Relaxed structures: Pnma PtSi(100) on P3121 GeO2(10-10)

4 cells of PtSi(100) on 3 of GeO2(10-10), with [001] along [0001]; the film is strained by +2.5% and −4.7% in the plane and +1.2% along its normal. The learned potential PET-MAD placed the film on the substrate, for up to three pairs of terminations. DFT then relaxed up to 6 Å on each side of the interface, with the rest of the substrate held and the rest of the film rigid, and the same atoms of each slab alone.

The strained slab of Pnma PtSi(100) alone (40 Pt and 40 Si atoms), relaxed in r2SCAN+rVV10:
80
Lattice="0 5.6507 0 -14.7825 0 0 0 0 26.88" pbc="T T F"
Si -13.659 1.962 6.841
Si -9.964 1.962 6.841
Si -6.268 1.962 6.841
Si -2.573 1.962 6.841
Pt -11.835 0.734 7.624
Pt -8.139 0.734 7.624
Pt -4.443 0.734 7.624
Pt -0.748 0.734 7.624
Pt -13.611 4.148 7.867
Pt -9.915 4.148 7.867
Pt -6.22 4.148 7.867
Pt -2.524 4.148 7.867
Si -11.747 2.936 8.634
Si -8.052 2.936 8.634
Si -4.356 2.936 8.634
Si -0.66 2.935 8.634
Si -13.31 0.212 9.574
Si -9.614 0.212 9.574
Si -5.919 0.212 9.574
Si -2.223 0.212 9.573
Pt -11.394 1.492 10.557
Pt -7.699 1.492 10.557
Pt -4.003 1.492 10.557
Pt -0.307 1.492 10.557
Pt -13.216 3.638 10.701
Pt -9.521 3.638 10.701
Pt -5.825 3.638 10.701
Pt -2.13 3.638 10.701
Si -11.414 4.904 11.535
Si -7.718 4.904 11.535
Si -4.022 4.904 11.535
Si -0.327 4.904 11.535
Si -13.438 2.015 12.468
Si -9.742 2.015 12.468
Si -6.047 2.015 12.468
Si -2.351 2.015 12.468
Pt -11.589 0.769 13.402
Pt -7.894 0.769 13.402
Pt -4.198 0.769 13.402
Pt -0.503 0.769 13.402
Pt -13.439 4.272 13.487
Pt -9.744 4.272 13.487
Pt -6.048 4.272 13.487
Pt -2.353 4.272 13.487
Si -11.591 3.027 14.422
Si -7.896 3.027 14.422
Si -4.2 3.027 14.422
Si -0.505 3.027 14.422
Si -13.446 0.156 15.345
Si -9.751 0.156 15.345
Si -6.055 0.156 15.345
Si -2.36 0.156 15.345
Pt -11.6 1.411 16.203
Pt -7.904 1.411 16.203
Pt -4.209 1.411 16.203
Pt -0.513 1.411 16.203
Pt -13.444 3.551 16.312
Pt -9.749 3.551 16.312
Pt -6.053 3.551 16.312
Pt -2.357 3.551 16.312
Si -11.594 4.83 17.3
Si -7.899 4.83 17.3
Si -4.203 4.83 17.3
Si -0.507 4.83 17.3
Si -13.447 2.042 18.24
Si -9.752 2.042 18.24
Si -6.056 2.042 18.24
Si -2.36 2.042 18.24
Pt -11.6 0.848 19.056
Pt -7.905 0.848 19.056
Pt -4.209 0.848 19.056
Pt -0.513 0.848 19.056
Pt -13.452 4.292 19.155
Pt -9.756 4.292 19.155
Pt -6.061 4.292 19.155
Pt -2.365 4.292 19.155
Si -11.603 3.073 19.94
Si -7.908 3.073 19.94
Si -4.212 3.073 19.94
Si -0.516 3.073 19.94

The interface (45 Ge, 90 O, 40 Pt and 40 Si atoms), relaxed in r2SCAN+rVV10:
215
Lattice="0 5.6507 0 -14.7825 0 0 0 0 48" pbc="T T F"
O -13.5 1.756 6.643
O -8.572 1.756 6.643
O -3.645 1.756 6.643
O -12.903 4.441 7.047
O -7.976 4.441 7.047
O -3.048 4.441 7.047
Ge -13.662 0.377 7.524
Ge -8.735 0.377 7.524
Ge -3.807 0.377 7.524
Ge -11.422 4.082 7.784
Ge -6.495 4.082 7.784
Ge -1.567 4.082 7.784
O -10.382 5.41 7.897
O -5.455 5.41 7.897
O -0.527 5.41 7.897
O -10.991 2.586 8.477
O -6.064 2.586 8.477
O -1.136 2.586 8.477
O -12.956 0.457 9.2
O -8.028 0.457 9.2
O -3.101 0.457 9.2
Ge -12.072 1.862 9.694
Ge -7.145 1.862 9.694
Ge -2.217 1.862 9.694
O -13.056 3.269 10.059
O -8.128 3.269 10.059
O -3.201 3.269 10.059
O -11.03 1.383 11.004
O -6.102 1.383 11.004
O -1.175 1.383 11.004
O -10.408 4.265 11.361
O -5.481 4.265 11.361
O -0.553 4.265 11.361
Ge -13.684 3.767 11.61
Ge -8.756 3.767 11.61
Ge -3.828 3.767 11.61
Ge -11.219 0 12.06
Ge -6.291 0 12.06
Ge -1.364 0 12.06
O -12.877 5.162 12.294
O -7.95 5.162 12.294
O -3.022 5.162 12.294
O -13.487 2.372 12.646
O -8.559 2.372 12.646
O -3.632 2.372 12.646
O -10.592 0.488 13.613
O -5.665 0.488 13.613
O -0.737 0.488 13.613
Ge -14.519 1.884 13.965
Ge -9.591 1.884 13.965
Ge -4.664 1.884 13.965
O -10.592 3.279 14.317
O -5.665 3.279 14.317
O -0.737 3.279 14.317
O -13.487 1.395 15.284
O -8.559 1.395 15.284
O -3.632 1.395 15.284
O -12.877 4.255 15.636
O -7.95 4.255 15.636
O -3.022 4.255 15.636
Ge -11.219 3.767 15.87
Ge -6.291 3.767 15.87
Ge -1.364 3.767 15.87
Ge -13.682 0 16.327
Ge -8.755 0 16.327
Ge -3.827 0 16.327
O -10.414 5.162 16.561
O -5.486 5.162 16.561
O -0.559 5.162 16.561
O -11.023 2.372 16.913
O -6.095 2.372 16.913
O -1.168 2.372 16.913
O -13.056 0.488 17.881
O -8.129 0.488 17.881
O -3.201 0.488 17.881
Ge -12.055 1.884 18.233
Ge -7.128 1.884 18.233
Ge -2.2 1.884 18.233
O -13.056 3.279 18.584
O -8.129 3.279 18.584
O -3.201 3.279 18.584
O -11.023 1.395 19.552
O -6.095 1.395 19.552
O -1.168 1.395 19.552
O -10.414 4.255 19.904
O -5.486 4.255 19.904
O -0.559 4.255 19.904
Ge -13.682 3.767 20.138
Ge -8.755 3.767 20.138
Ge -3.827 3.767 20.138
Ge -11.219 0 20.595
Ge -6.291 0 20.595
Ge -1.364 0 20.595
O -12.877 5.162 20.829
O -7.95 5.162 20.829
O -3.022 5.162 20.829
O -13.487 2.372 21.18
O -8.559 2.372 21.18
O -3.632 2.372 21.18
O -10.558 0.455 22.133
O -5.634 0.466 22.133
O -0.706 0.484 22.138
Ge -14.505 1.884 22.515
Ge -9.608 1.881 22.465
Ge -4.647 1.862 22.515
O -10.657 3.222 22.81
O -0.723 3.246 22.928
O -5.691 3.171 22.999
O -8.598 1.447 23.812
O -3.647 1.394 23.85
O -13.479 1.428 23.859
O -12.872 4.288 23.985
O -7.878 4.367 23.983
O -2.946 4.31 24.076
Ge -11.275 3.689 24.368
Ge -6.333 3.724 24.52
Ge -1.341 3.767 24.479
Ge -8.839 5.616 24.694
Ge -13.609 5.629 24.822
O -10.497 5.163 24.91
Ge -3.789 5.622 24.861
O -5.443 5.106 25.141
O -0.467 5.159 25.141
O -11.02 2.351 25.482
O -1.236 2.49 25.654
O -6.477 2.478 25.764
O -8.436 0.604 26.332
O -3.05 0.426 26.36
O -12.861 0.594 26.377
O -8.688 3.791 26.575
O -3.742 3.158 26.707
O -12.81 3.827 26.678
Ge -2.365 1.958 26.943
Ge -11.995 2.256 26.974
Ge -7.761 2.309 26.998
Si -8.517 5.069 27.633
Si -12.47 5.104 27.686
Si -4.611 3.683 27.992
Si -1.232 4.287 28.541
Pt -6.308 5.233 28.518
Pt -10.376 5.291 28.99
Pt -1.364 1.926 29.219
Pt -8.288 1.738 29.308
Pt -12.141 1.803 29.342
Pt -3.244 5.215 29.288
Pt -14.103 5.324 29.325
Pt -5.088 1.827 29.432
Si -10.216 3.088 29.78
Si -6.76 3.39 29.854
Si -14.075 3.009 29.974
Si -3.228 2.995 30.195
Si -8.705 0.107 31.018
Si -1.325 0.149 30.972
Si -12.357 0.111 31.05
Si -5.01 0.079 31.088
Pt -10.552 4.454 31.898
Pt -14.268 4.488 32.012
Pt -6.869 4.471 31.953
Pt -12.403 2.321 32.102
Pt -8.708 2.325 32.085
Pt -1.288 2.324 32.066
Pt -3.112 4.489 32.083
Pt -4.959 2.329 32.174
Si -10.532 1.057 32.924
Si -6.85 1.085 32.941
Si -14.232 1.088 32.964
Si -3.111 1.093 32.977
Si -12.348 3.957 33.873
Si -8.652 3.957 33.873
Si -4.957 3.957 33.873
Si -1.261 3.957 33.873
Pt -14.195 5.203 34.806
Pt -10.499 5.203 34.806
Pt -6.804 5.203 34.806
Pt -3.108 5.203 34.806
Pt -12.349 1.699 34.892
Pt -8.654 1.699 34.892
Pt -4.958 1.699 34.892
Pt -1.262 1.699 34.892
Si -14.197 2.945 35.827
Si -10.502 2.945 35.827
Si -6.806 2.945 35.827
Si -3.11 2.945 35.827
Si -12.357 0.165 36.749
Si -8.661 0.165 36.749
Si -4.965 0.165 36.749
Si -1.27 0.165 36.749
Pt -14.206 4.561 37.608
Pt -10.51 4.561 37.608
Pt -6.814 4.561 37.608
Pt -3.119 4.561 37.608
Pt -12.354 2.42 37.717
Pt -8.659 2.42 37.717
Pt -4.963 2.42 37.717
Pt -1.267 2.42 37.717
Si -14.2 1.141 38.705
Si -10.504 1.141 38.705
Si -6.809 1.141 38.705
Si -3.113 1.141 38.705
Si -12.357 3.93 39.645
Si -8.662 3.93 39.645
Si -4.966 3.93 39.645
Si -1.27 3.93 39.645
Pt -14.206 5.124 40.461
Pt -10.51 5.124 40.461
Pt -6.815 5.124 40.461
Pt -3.119 5.124 40.461
Pt -12.362 1.679 40.56
Pt -8.666 1.679 40.56
Pt -4.971 1.679 40.56
Pt -1.275 1.679 40.56
Si -14.209 2.898 41.345
Si -10.513 2.898 41.345
Si -6.818 2.898 41.345
Si -3.122 2.898 41.345
